Relaxed structures: Im-3m Ra(100) on I41/amd YSi2(001)

5 cells of Ra(100) on 9 of YSi2(001), with [012] along [010]; the film is strained by +2.0% and +2.0% in the plane and −1.4% along its normal. The learned potential PET-MAD placed the film on the substrate, for up to three pairs of terminations. DFT then relaxed up to 6 Å on each side of the interface, with the rest of the substrate held and the rest of the film rigid, and the same atoms of each slab alone.

The strained slab of Im-3m Ra(100) alone (Ra25), relaxed in r2SCAN+rVV10:
25
Lattice="11.8582 0 0 0 11.8582 0 0 0 25.6" pbc="T T F"
Ra 11.244 0.272 7.594
Ra 4.202 2.633 7.576
Ra 8.904 4.978 7.567
Ra 1.814 7.458 7.567
Ra 6.535 9.801 7.589
Ra 7.726 1.467 10.331
Ra 0.62 3.855 10.268
Ra 5.352 6.212 10.279
Ra 10.096 8.566 10.283
Ra 2.979 10.969 10.308
Ra 11.283 0.285 12.809
Ra 4.168 2.656 12.809
Ra 8.911 5.028 12.809
Ra 1.796 7.4 12.809
Ra 6.54 9.771 12.809
Ra 7.724 1.478 15.52
Ra 0.609 3.849 15.52
Ra 5.352 6.221 15.52
Ra 10.095 8.592 15.52
Ra 2.981 10.964 15.52
Ra 11.296 0.284 18.423
Ra 4.181 2.655 18.423
Ra 8.925 5.027 18.423
Ra 1.81 7.399 18.423
Ra 6.553 9.77 18.423
